Relaxed structures from a DFT study of MoH2(cyclo[CCHCHCHCH])Cp adsorbed on Mo(111)

They can include metastable forms and reference structures, such as a clean host or a free molecule. Learned potentials proposed many of the starting structures, and made any amorphous part.

A slab (C10H11Mo109), relaxed in rev-vdW-DF2 with the first 54 atoms held:
130
Lattice="13.3588 0 0 -6.6794 11.5691 0 0 0 27.5" pbc="T T F"
Mo 0 2.571 6
Mo 4.453 2.571 6
Mo 8.906 2.571 6
Mo -2.226 6.427 6
Mo 2.227 6.427 6
Mo 6.679 6.427 6
Mo -4.453 10.284 6
Mo 0 10.284 6
Mo 4.453 10.284 6
Mo 2.227 1.286 6.909
Mo 6.679 1.286 6.909
Mo 11.132 1.286 6.909
Mo 0 5.142 6.909
Mo 4.453 5.142 6.909
Mo 8.906 5.142 6.909
Mo -2.226 8.998 6.909
Mo 2.226 8.998 6.909
Mo 6.679 8.998 6.909
Mo 0 0 7.818
Mo 4.453 0 7.818
Mo 8.906 0 7.818
Mo -2.227 3.856 7.818
Mo 2.226 3.856 7.818
Mo 6.679 3.856 7.818
Mo -4.453 7.713 7.818
Mo 0 7.713 7.818
Mo 4.453 7.713 7.818
Mo 0 2.571 8.727
Mo 4.453 2.571 8.727
Mo 8.906 2.571 8.727
Mo -2.226 6.427 8.727
Mo 2.227 6.427 8.727
Mo 6.679 6.427 8.727
Mo -4.453 10.284 8.727
Mo 0 10.284 8.727
Mo 4.453 10.284 8.727
Mo 2.227 1.286 9.636
Mo 6.679 1.286 9.636
Mo 11.132 1.286 9.636
Mo 0 5.142 9.636
Mo 4.453 5.142 9.636
Mo 8.906 5.142 9.636
Mo -2.226 8.998 9.636
Mo 2.226 8.998 9.636
Mo 6.679 8.998 9.636
Mo 0 0 10.545
Mo 4.453 0 10.545
Mo 8.906 0 10.545
Mo -2.227 3.856 10.545
Mo 2.226 3.856 10.545
Mo 6.679 3.856 10.545
Mo -4.453 7.713 10.545
Mo 0 7.713 10.545
Mo 4.453 7.713 10.545
Mo 0.007 2.568 11.45
Mo 4.459 2.584 11.466
Mo 8.905 2.584 11.466
Mo -2.235 6.424 11.464
Mo 2.229 6.423 11.47
Mo 6.684 6.427 11.463
Mo -4.46 10.271 11.47
Mo -0.006 10.286 11.468
Mo 4.456 10.285 11.472
Mo 2.236 1.276 12.382
Mo 6.682 1.286 12.39
Mo 11.138 1.285 12.386
Mo 0.005 5.134 12.383
Mo 4.448 5.151 12.393
Mo 8.897 5.15 12.373
Mo -2.228 8.991 12.39
Mo 2.213 9.006 12.401
Mo 6.67 9.003 12.386
Mo 4.448 0.002 13.292
Mo 8.912 0.013 13.29
Mo 2.246 3.861 13.289
Mo 6.702 3.885 13.319
Mo 11.127 3.861 13.287
Mo -0.001 7.699 13.288
Mo 4.443 7.719 13.296
Mo 8.895 7.677 13.327
Mo 6.686 11.555 13.287
Mo 0.026 2.56 14.228
Mo 4.476 2.575 14.248
Mo 8.913 2.581 14.239
Mo -2.23 6.424 14.212
Mo 2.252 6.444 14.243
Mo 6.638 6.47 14.173
Mo 4.446 10.248 14.246
Mo -4.439 10.231 14.254
Mo -0.021 10.293 14.263
Mo 2.249 1.268 14.997
Mo 6.681 1.292 15.023
Mo 11.157 1.292 15.013
Mo 0.005 5.118 15.01
Mo -2.219 8.99 15.017
Mo 2.175 9.027 15.012
Mo 4.436 5.14 15.099
Mo 8.971 5.107 15.145
Mo 6.666 9.039 15.082
Mo 0.021 0.041 15.744
Mo 4.433 0.007 15.745
Mo 8.901 0.052 15.726
Mo 2.203 3.819 15.747
Mo -0.029 7.693 15.726
Mo -2.117 3.793 15.794
Mo 6.657 3.834 15.834
Mo -4.446 7.702 15.966
Mo 4.338 7.779 16.023
Mo 6.696 6.466 16.779
H 7.361 8.391 16.825
H 5.436 4.901 16.867
C 9.698 4.896 17.242
C 8.28 4.617 17.622
C -3.455 6.311 17.645
H 10.418 4.139 17.695
H -2.463 6.75 17.743
H 7.964 3.564 17.774
C 3.859 6.752 18.047
C 5.192 7.333 18.03
H 1.804 7.658 18.007
C 2.888 7.787 17.984
C 4.97 8.766 18.03
C 3.576 9.035 17.973
H 3.106 10.019 17.992
H 3.636 5.688 18.101
H 5.752 9.523 18.056
C 8.767 6.742 18.398
C 7.81 5.669 18.513
H 8.731 7.655 18.992
H 7.111 5.534 19.336

A slab (C10H11Mo109), relaxed in rev-vdW-DF2 with the first 54 atoms held:
130
Lattice="13.3588 0 0 -6.6794 11.5691 0 0 0 27.5" pbc="T T F"
Mo 0 2.571 6
Mo 4.453 2.571 6
Mo 8.906 2.571 6
Mo -2.226 6.427 6
Mo 2.227 6.427 6
Mo 6.679 6.427 6
Mo -4.453 10.284 6
Mo 0 10.284 6
Mo 4.453 10.284 6
Mo 2.227 1.286 6.909
Mo 6.679 1.286 6.909
Mo 11.132 1.286 6.909
Mo 0 5.142 6.909
Mo 4.453 5.142 6.909
Mo 8.906 5.142 6.909
Mo -2.226 8.998 6.909
Mo 2.226 8.998 6.909
Mo 6.679 8.998 6.909
Mo 0 0 7.818
Mo 4.453 0 7.818
Mo 8.906 0 7.818
Mo -2.227 3.856 7.818
Mo 2.226 3.856 7.818
Mo 6.679 3.856 7.818
Mo -4.453 7.713 7.818
Mo 0 7.713 7.818
Mo 4.453 7.713 7.818
Mo 0 2.571 8.727
Mo 4.453 2.571 8.727
Mo 8.906 2.571 8.727
Mo -2.226 6.427 8.727
Mo 2.227 6.427 8.727
Mo 6.679 6.427 8.727
Mo -4.453 10.284 8.727
Mo 0 10.284 8.727
Mo 4.453 10.284 8.727
Mo 2.227 1.286 9.636
Mo 6.679 1.286 9.636
Mo 11.132 1.286 9.636
Mo 0 5.142 9.636
Mo 4.453 5.142 9.636
Mo 8.906 5.142 9.636
Mo -2.226 8.998 9.636
Mo 2.226 8.998 9.636
Mo 6.679 8.998 9.636
Mo 0 0 10.545
Mo 4.453 0 10.545
Mo 8.906 0 10.545
Mo -2.227 3.856 10.545
Mo 2.226 3.856 10.545
Mo 6.679 3.856 10.545
Mo -4.453 7.713 10.545
Mo 0 7.713 10.545
Mo 4.453 7.713 10.545
Mo -0.001 2.567 11.458
Mo 4.452 2.575 11.465
Mo 8.902 2.582 11.464
Mo -2.234 6.426 11.473
Mo 2.233 6.426 11.463
Mo 6.678 6.43 11.453
Mo -4.459 10.286 11.474
Mo -0.002 10.285 11.469
Mo 4.464 10.272 11.469
Mo 2.222 1.285 12.394
Mo 6.681 1.279 12.384
Mo 11.132 1.278 12.387
Mo 0.002 5.133 12.387
Mo 4.462 5.145 12.358
Mo 8.909 5.144 12.405
Mo -2.218 9.004 12.407
Mo 2.225 8.994 12.386
Mo 6.689 8.999 12.399
Mo 4.439 0.003 13.296
Mo 8.917 0.004 13.288
Mo 2.238 3.858 13.267
Mo 6.661 3.87 13.291
Mo 11.124 3.857 13.291
Mo -4.452 7.73 13.32
Mo -0.006 7.698 13.283
Mo 4.464 7.684 13.308
Mo 6.686 11.554 13.3
Mo 0.017 2.572 14.245
Mo 4.458 2.583 14.229
Mo -2.258 6.446 14.241
Mo 2.23 6.408 14.201
Mo 6.712 6.45 14.209
Mo 8.885 2.573 14.255
Mo -4.443 10.233 14.266
Mo 0.02 10.292 14.27
Mo 4.444 10.252 14.256
Mo 2.221 1.314 15.03
Mo 6.674 1.268 15.011
Mo 11.133 1.277 15.002
Mo 0.007 5.119 15.011
Mo -2.197 9.005 15.029
Mo 2.216 8.992 14.997
Mo 4.401 5.113 15.115
Mo 8.925 5.142 15.067
Mo 6.682 9.034 15.106
Mo 4.444 0.04 15.73
Mo 8.931 0.006 15.737
Mo 11.138 3.818 15.735
Mo 0.044 7.689 15.719
Mo -0.009 0.03 15.752
Mo 6.743 3.766 15.82
Mo 2.192 3.881 15.859
Mo 4.39 7.708 15.863
Mo -4.34 7.698 16.085
Mo 6.576 6.387 16.716
H 6.007 8.287 16.82
C 4.005 4.545 17.435
C 4.603 5.904 17.428
H 6.983 4.743 17.452
H 4.626 3.659 17.606
C 3.526 6.773 17.906
H -1.726 7.436 17.892
H -2.919 9.855 17.947
C 2.658 4.635 17.992
C -2.798 7.616 17.968
C -3.432 8.895 17.985
C -3.789 6.619 18.125
H 9.731 5.547 18.216
C 2.39 6.001 18.234
C 8.29 7.28 18.227
C -4.826 8.703 18.154
H 3.654 7.809 18.25
H 7.782 9.48 18.261
H 2.117 3.807 18.469
H 1.471 6.386 18.679
H 7.391 6.822 18.702

A slab (C10H11Mo109), relaxed in rev-vdW-DF2 with the first 54 atoms held:
130
Lattice="13.3588 0 0 -6.6794 11.5691 0 0 0 27.5" pbc="T T F"
Mo 0 2.571 6
Mo 4.453 2.571 6
Mo 8.906 2.571 6
Mo -2.226 6.427 6
Mo 2.227 6.427 6
Mo 6.679 6.427 6
Mo -4.453 10.284 6
Mo 0 10.284 6
Mo 4.453 10.284 6
Mo 2.227 1.286 6.909
Mo 6.679 1.286 6.909
Mo 11.132 1.286 6.909
Mo 0 5.142 6.909
Mo 4.453 5.142 6.909
Mo 8.906 5.142 6.909
Mo -2.226 8.998 6.909
Mo 2.226 8.998 6.909
Mo 6.679 8.998 6.909
Mo 0 0 7.818
Mo 4.453 0 7.818
Mo 8.906 0 7.818
Mo -2.227 3.856 7.818
Mo 2.226 3.856 7.818
Mo 6.679 3.856 7.818
Mo -4.453 7.713 7.818
Mo 0 7.713 7.818
Mo 4.453 7.713 7.818
Mo 0 2.571 8.727
Mo 4.453 2.571 8.727
Mo 8.906 2.571 8.727
Mo -2.226 6.427 8.727
Mo 2.227 6.427 8.727
Mo 6.679 6.427 8.727
Mo -4.453 10.284 8.727
Mo 0 10.284 8.727
Mo 4.453 10.284 8.727
Mo 2.227 1.286 9.636
Mo 6.679 1.286 9.636
Mo 11.132 1.286 9.636
Mo 0 5.142 9.636
Mo 4.453 5.142 9.636
Mo 8.906 5.142 9.636
Mo -2.226 8.998 9.636
Mo 2.226 8.998 9.636
Mo 6.679 8.998 9.636
Mo 0 0 10.545
Mo 4.453 0 10.545
Mo 8.906 0 10.545
Mo -2.227 3.856 10.545
Mo 2.226 3.856 10.545
Mo 6.679 3.856 10.545
Mo -4.453 7.713 10.545
Mo 0 7.713 10.545
Mo 4.453 7.713 10.545
Mo 2.225 6.429 11.45
Mo 0.001 2.578 11.469
Mo 4.449 2.573 11.463
Mo 8.911 2.566 11.464
Mo -2.224 6.422 11.463
Mo 6.679 6.43 11.46
Mo -4.455 10.288 11.467
Mo 0.007 10.284 11.466
Mo 4.449 10.277 11.47
Mo 4.447 5.144 12.34
Mo 2.228 1.289 12.396
Mo 6.688 1.293 12.396
Mo 11.135 1.283 12.397
Mo -0.003 5.143 12.397
Mo 8.907 5.129 12.39
Mo -2.229 9.003 12.39
Mo 2.226 8.996 12.406
Mo 6.682 9.006 12.389
Mo 0.001 0.003 13.293
Mo 4.467 0.008 13.288
Mo -2.218 3.864 13.302
Mo 2.232 3.87 13.301
Mo 6.659 3.872 13.268
Mo -4.446 7.701 13.289
Mo -0.008 7.715 13.291
Mo 4.451 7.693 13.303
Mo 2.226 11.551 13.305
Mo 4.466 2.582 14.213
Mo 2.215 6.425 14.19
Mo 6.695 6.425 14.2
Mo 0.022 2.577 14.275
Mo 8.892 2.576 14.271
Mo -2.23 6.437 14.266
Mo -4.434 10.279 14.284
Mo 0.001 10.276 14.277
Mo 4.458 10.26 14.287
Mo 2.246 1.287 15.017
Mo 6.689 1.319 15.03
Mo 11.137 1.284 15.011
Mo 8.879 5.123 15.031
Mo -2.249 9.016 15.027
Mo 6.712 8.99 15.013
Mo -0.009 5.142 15.088
Mo 4.455 5.134 15.079
Mo 2.231 8.985 15.098
Mo 4.469 0.016 15.734
Mo 13.35 0.006 15.736
Mo 8.909 7.698 15.741
Mo 8.912 0.022 15.753
Mo 2.271 3.838 15.842
Mo 11.103 3.84 15.752
Mo 6.649 3.887 15.845
Mo 4.524 7.731 15.785
Mo -0.078 7.762 15.784
H 0.963 4.917 16.789
H 2.95 8.112 16.785
Mo 2.003 6.503 17.105
C 3.649 5.023 17.305
C 5.104 5.331 17.322
H 5.475 6.362 17.5
C 3.551 3.692 17.899
C 5.802 4.217 17.974
H 2.623 3.204 18.227
H 0.636 9.052 18.221
C 4.83 3.234 18.278
H -0.841 6.762 18.252
H 6.782 4.294 18.461
C 0.214 6.856 18.518
C 0.986 8.06 18.509
H 5.037 2.288 18.779
C 1.029 5.818 19.093
C 2.276 7.755 19.072
H 3.091 8.462 19.206
H 0.722 4.789 19.259
C 2.284 6.389 19.446
H 3.12 5.855 19.889

A slab (C10H11Mo109), relaxed in rev-vdW-DF2 with the first 54 atoms held:
130
Lattice="13.3588 0 0 -6.6794 11.5691 0 0 0 27.5" pbc="T T F"
Mo 0 2.571 6
Mo 4.453 2.571 6
Mo 8.906 2.571 6
Mo -2.226 6.427 6
Mo 2.227 6.427 6
Mo 6.679 6.427 6
Mo -4.453 10.284 6
Mo 0 10.284 6
Mo 4.453 10.284 6
Mo 2.227 1.286 6.909
Mo 6.679 1.286 6.909
Mo 11.132 1.286 6.909
Mo 0 5.142 6.909
Mo 4.453 5.142 6.909
Mo 8.906 5.142 6.909
Mo -2.226 8.998 6.909
Mo 2.226 8.998 6.909
Mo 6.679 8.998 6.909
Mo 0 0 7.818
Mo 4.453 0 7.818
Mo 8.906 0 7.818
Mo -2.227 3.856 7.818
Mo 2.226 3.856 7.818
Mo 6.679 3.856 7.818
Mo -4.453 7.713 7.818
Mo 0 7.713 7.818
Mo 4.453 7.713 7.818
Mo 0 2.571 8.727
Mo 4.453 2.571 8.727
Mo 8.906 2.571 8.727
Mo -2.226 6.427 8.727
Mo 2.227 6.427 8.727
Mo 6.679 6.427 8.727
Mo -4.453 10.284 8.727
Mo 0 10.284 8.727
Mo 4.453 10.284 8.727
Mo 2.227 1.286 9.636
Mo 6.679 1.286 9.636
Mo 11.132 1.286 9.636
Mo 0 5.142 9.636
Mo 4.453 5.142 9.636
Mo 8.906 5.142 9.636
Mo -2.226 8.998 9.636
Mo 2.226 8.998 9.636
Mo 6.679 8.998 9.636
Mo 0 0 10.545
Mo 4.453 0 10.545
Mo 8.906 0 10.545
Mo -2.227 3.856 10.545
Mo 2.226 3.856 10.545
Mo 6.679 3.856 10.545
Mo -4.453 7.713 10.545
Mo 0 7.713 10.545
Mo 4.453 7.713 10.545
Mo 4.452 10.284 11.45
Mo -0.007 2.572 11.475
Mo 4.453 2.571 11.467
Mo 8.917 2.56 11.47
Mo -2.231 6.425 11.46
Mo 2.228 6.431 11.462
Mo 6.675 6.442 11.469
Mo -4.458 10.281 11.476
Mo 0.006 10.283 11.463
Mo 2.233 9.003 12.348
Mo 2.238 1.289 12.408
Mo 6.677 1.28 12.386
Mo 11.143 1.288 12.396
Mo -0.009 5.139 12.389
Mo 4.454 5.134 12.382
Mo 8.904 5.138 12.39
Mo -2.227 8.989 12.39
Mo 6.687 9.004 12.406
Mo 0.011 0.012 13.323
Mo 11.135 3.842 13.3
Mo 2.213 3.86 13.289
Mo 6.691 3.86 13.288
Mo 0.014 7.716 13.263
Mo 4.437 7.729 13.308
Mo 8.892 7.719 13.305
Mo 2.232 11.544 13.307
Mo -2.228 11.55 13.287
Mo 2.216 6.425 14.204
Mo 0.003 10.258 14.207
Mo 4.487 10.317 14.178
Mo 0.008 2.524 14.26
Mo 8.895 2.534 14.259
Mo 4.478 2.579 14.267
Mo -2.209 6.433 14.251
Mo 6.657 6.431 14.258
Mo -4.486 10.3 14.254
Mo 2.272 1.304 15.025
Mo 6.675 1.271 15.005
Mo 4.443 5.126 15.008
Mo 8.902 5.133 15.005
Mo -0.008 5.17 15.027
Mo -2.213 8.97 15.023
Mo 11.131 1.316 15.104
Mo 2.193 8.978 15.09
Mo 6.695 8.989 15.115
Mo 2.221 3.904 15.727
Mo 6.704 3.862 15.738
Mo -2.176 11.536 15.721
Mo -2.238 3.886 15.751
Mo 4.453 7.627 15.808
Mo 8.924 7.674 15.754
Mo 0.003 7.723 15.861
Mo 2.152 11.551 15.873
Mo 0.15 0.057 16.083
Mo 4.423 10.317 16.653
H 10.421 0.575 16.86
H 5.577 8.768 16.901
C 1.965 8.307 17.369
C 2.494 9.692 17.403
H 2.627 7.433 17.501
H 1.469 2.311 17.929
C 1.393 10.486 17.945
H -3.914 11.513 17.916
C 1.685 0.077 17.967
C 0.999 1.329 17.971
C 0.637 8.302 17.99
C -0.385 1.081 18.139
C -5.945 10.611 18.131
H 12.192 1.83 18.237
H 7.622 9.548 18.23
C 6.107 11.22 18.226
C 0.312 9.647 18.288
H 1.475 11.522 18.303
H 0.168 7.431 18.465
H 5.223 10.732 18.695
H -0.609 9.968 18.776
